Relaxed structures: MgMn2Cl6

One point defect at a time was put into MgMn2Cl6: Cl vacancy (next to 1 Mg and 2 Mn); Cl vacancy (next to 2 Mg and 1 Mn); Mn vacancy. The perfect cell has 36 atoms. Its lattice was held, and the atoms relaxed.

A neutral Cl vacancy (next to 1 Mg and 2 Mn) in MgMn2Cl6 (C2/m), 36-atom cell, spin-polarized, not the ground state, relaxed in r2SCAN+rVV10:
35
Lattice="7.8448 5.4791 0.3906 6.0145 -1.8264 7.3454 1.8303 -7.3055 -6.9548" pbc="T T T"
Cl 1.501 -5.548 -5.322
Mn 3.783 -5.231 -4.318
Cl 6.216 -5.457 -3.8
Cl 6.281 -1.83 -3.776
Cl 3.405 -3.526 -2.675
Cl 11.278 -1.816 -2.605
Mn 5.829 -7.282 -2.123
Mn 5.877 0 -2.07
Mn 5.874 -3.611 -2.047
Cl 8.234 -7.374 -1.259
Cl 8.288 -3.661 -1.291
Cl 8.3 0.007 -1.288
Cl 8.247 3.723 -1.247
Cl 5.481 -5.492 -0.378
Cl 5.498 -1.808 -0.33
Cl 5.504 1.826 -0.332
Cl 13.11 -3.648 -0.049
Mg 7.865 -5.473 0.367
Mg 7.878 -1.821 0.394
Mg 7.888 1.815 0.374
Mg 15.359 -3.654 0.708
Cl 10.257 -1.828 1.099
Cl 10.232 -5.527 1.153
Cl 10.249 1.87 1.157
Cl 7.46 -3.668 2.047
Cl 7.523 3.724 2.029
Cl 7.465 0.014 2.056
Mn 9.875 -3.615 2.844
Mn 9.885 -0.048 2.837
Mn 9.796 3.413 3.029
Cl 4.371 -1.833 3.166
Cl 12.307 -0.011 3.56
Cl 9.477 -1.83 4.575
Cl 9.389 1.687 4.646
Mn 11.852 1.766 5.247

A neutral Cl vacancy (next to 1 Mg and 2 Mn) in MgMn2Cl6 (C2/m), 36-atom cell, spin-polarized, not the ground state, relaxed in rVV10:
35
Lattice="7.8407 5.5324 0.4567 6.0698 -1.8441 7.4147 1.7709 -7.3765 -6.958" pbc="T T T"
Cl 1.436 -5.605 -5.307
Mn 3.743 -5.297 -4.302
Cl 6.198 -5.511 -3.778
Cl 6.256 -1.849 -3.747
Cl 3.364 -3.574 -2.65
Cl 11.233 -1.834 -2.504
Mn 5.821 -7.35 -2.087
Mn 5.859 -3.648 -1.999
Mn 5.855 0 -2.024
Cl 8.242 -7.451 -1.199
Cl 8.289 -3.695 -1.234
Cl 8.297 0.006 -1.232
Cl 8.252 3.763 -1.188
Cl 5.461 -5.549 -0.321
Cl 5.467 -1.826 -0.27
Cl 5.478 1.846 -0.272
Cl 13.081 -3.683 0.072
Mg 7.861 -5.53 0.435
Mg 7.882 1.835 0.441
Mg 7.865 -1.838 0.462
Mg 15.342 -3.688 0.847
Cl 10.248 -5.592 1.228
Cl 10.269 -1.845 1.172
Cl 10.265 1.895 1.228
Cl 7.452 -3.705 2.127
Cl 7.455 0.016 2.137
Cl 7.516 3.763 2.112
Mn 9.884 -3.648 2.93
Mn 9.895 -0.052 2.921
Mn 9.815 3.46 3.108
Cl 4.413 -1.848 3.189
Cl 12.34 -0.01 3.658
Cl 9.486 -1.847 4.683
Cl 9.406 1.718 4.738
Mn 11.898 1.785 5.362

A neutral Cl vacancy (next to 2 Mg and 1 Mn) in MgMn2Cl6 (C2/m), 36-atom cell, spin-polarized, not the ground state, relaxed in r2SCAN+rVV10 (doubtful: the run may have ended in a false, metastable or unconverged electronic or spin state):
35
Lattice="7.8448 5.4791 0.3906 6.0145 -1.8264 7.3454 1.8303 -7.3055 -6.9548" pbc="T T T"
Mg 9.543 -2.033 -6.384
Mn 3.929 -5.669 -4.489
Cl 6.317 -5.455 -3.781
Cl 6.288 -1.825 -3.748
Cl 3.469 -3.699 -2.841
Mn 5.467 -7.301 -2.402
Cl 10.927 -1.82 -2.372
Mn 5.86 -3.677 -2.066
Mn 5.854 0.009 -2.036
Cl 8.258 0.015 -1.259
Cl 8.257 -3.691 -1.195
Cl 8.258 3.67 -1.234
Cl 5.576 -5.602 -0.456
Cl 5.481 -1.841 -0.348
Cl 5.479 1.843 -0.343
Cl 13.386 -3.547 -0.079
Mg 7.865 -1.794 0.412
Mg 7.88 1.813 0.425
Mg 7.766 -5.299 0.608
Cl 2.286 0.012 0.593
Cl 10.168 -5.498 1.114
Cl 10.251 -1.832 1.149
Cl 10.261 1.863 1.14
Cl 7.435 -7.322 1.916
Cl 7.464 0.002 2.09
Cl 7.418 -3.545 2.187
Cl 7.417 3.545 2.162
Mn 9.899 0.05 2.821
Mn 9.9 -3.678 2.851
Mn 9.954 3.83 2.867
Cl 4.495 -1.84 3.181
Cl 12.311 -0.009 3.586
Cl 9.478 -1.809 4.53
Cl 9.493 1.856 4.529
Mn 11.88 1.833 5.266

A neutral Cl vacancy (next to 2 Mg and 1 Mn) in MgMn2Cl6 (C2/m), 36-atom cell, spin-polarized, not the ground state, relaxed in rVV10:
35
Lattice="7.8407 5.5324 0.4567 6.0698 -1.8441 7.4147 1.7709 -7.3765 -6.958" pbc="T T T"
Mg 9.535 -2.071 -6.291
Mn 3.846 -5.529 -4.55
Cl 6.237 -5.578 -3.719
Cl 6.269 -1.845 -3.748
Cl 3.405 -3.701 -2.814
Cl 11.046 -1.832 -2.403
Mn 5.512 -7.378 -2.112
Mn 5.83 -3.681 -2.043
Mn 5.826 0.012 -2.01
Cl 8.257 -3.726 -1.173
Cl 8.272 0.003 -1.239
Cl 8.268 3.72 -1.172
Cl 5.527 -5.611 -0.332
Cl 5.455 -1.858 -0.296
Cl 5.453 1.857 -0.283
Cl 13.379 -3.609 0.128
Mg 7.855 -1.804 0.457
Mg 7.857 1.801 0.454
Mg 7.762 -5.306 0.667
Cl 2.343 -0.012 0.686
Cl 10.191 -5.516 1.141
Cl 10.268 -1.853 1.182
Cl 10.276 1.839 1.176
Cl 7.437 -7.371 1.965
Cl 7.453 -0.001 2.153
Cl 7.395 3.547 2.246
Cl 7.404 -3.557 2.258
Mn 9.918 -3.655 2.945
Mn 9.914 0 2.911
Mn 9.912 3.639 2.917
Cl 4.477 -1.787 3.244
Cl 12.343 0.005 3.672
Cl 9.471 -1.821 4.655
Cl 9.481 1.827 4.657
Mn 11.909 1.839 5.379

A neutral Mn vacancy in MgMn2Cl6 (C2/m), 36-atom cell, spin-polarized, not the ground state, relaxed in r2SCAN+rVV10:
35
Lattice="7.8448 5.4791 0.3906 6.0145 -1.8264 7.3454 1.8303 -7.3055 -6.9548" pbc="T T T"
Cl 1.565 -5.5 -5.207
Mn 3.834 -5.494 -4.502
Cl 6.034 -5.415 -3.888
Cl 6.233 -1.833 -3.722
Cl 3.391 -3.616 -2.771
Cl 11.227 -1.653 -2.584
Mn 5.79 -3.783 -1.987
Mn 5.847 -0.052 -2.043
Cl 8.247 -3.641 -1.31
Cl 8.237 0.009 -1.272
Cl 8.322 3.604 -1.329
Cl 8.337 -7.315 -1.224
Cl 5.462 1.957 -0.459
Cl 5.445 -5.411 -0.274
Cl 5.449 -1.803 -0.34
Cl 13.332 -3.864 -0.042
Mg 7.782 -5.537 0.275
Mg 7.847 -1.843 0.388
Mg 7.903 1.856 0.385
Cl 2.459 -0.036 0.723
Cl 10.225 -5.605 1.246
Cl 10.238 -1.816 1.172
Cl 10.25 1.816 1.169
Cl 7.479 -3.679 2.034
Cl 7.389 0.024 2.028
Cl 7.481 3.68 2.009
Mn 9.825 -3.643 2.878
Mn 9.761 0.039 2.857
Mn 9.884 3.704 2.879
Cl 4.401 -2.028 3.3
Cl 12.24 0.133 3.715
Cl 9.454 -1.789 4.553
Cl 9.388 1.861 4.552
Mn 11.868 1.882 5.302
Mg 6.093 -1.827 7.212

A neutral Mn vacancy in MgMn2Cl6 (C2/m), 36-atom cell, spin-polarized, not the ground state, relaxed in rVV10:
35
Lattice="7.8407 5.5324 0.4567 6.0698 -1.8441 7.4147 1.7709 -7.3765 -6.958" pbc="T T T"
Cl 1.499 -5.55 -5.194
Mn 3.8 -5.554 -4.48
Cl 6.025 -5.459 -3.861
Cl 6.22 -1.847 -3.693
Cl 3.367 -3.636 -2.728
Cl 11.183 -1.672 -2.48
Mn 5.78 -3.829 -1.952
Mn 5.835 -0.054 -2.005
Cl 8.243 -3.676 -1.263
Cl 8.325 3.641 -1.267
Cl 8.316 -7.393 -1.172
Cl 8.242 0.011 -1.216
Cl 5.437 1.964 -0.404
Cl 5.43 -1.814 -0.291
Cl 5.421 -5.448 -0.239
Cl 13.294 -3.905 0.097
Mg 7.781 -5.599 0.337
Mg 7.847 -1.859 0.454
Mg 7.891 1.874 0.456
Cl 2.479 -0.048 0.732
Cl 10.259 -1.835 1.243
Cl 10.261 1.826 1.248
Cl 10.24 -5.659 1.317
Cl 7.475 -3.716 2.108
Cl 7.378 0.019 2.113
Cl 7.469 3.713 2.097
Mn 9.839 -3.677 2.956
Mn 9.767 0.043 2.95
Mn 9.893 3.744 2.975
Cl 4.428 -2.041 3.329
Cl 12.275 0.13 3.82
Cl 9.47 -1.809 4.648
Cl 9.385 1.88 4.65
Mn 11.902 1.913 5.422
Mg 6.141 -1.844 7.285
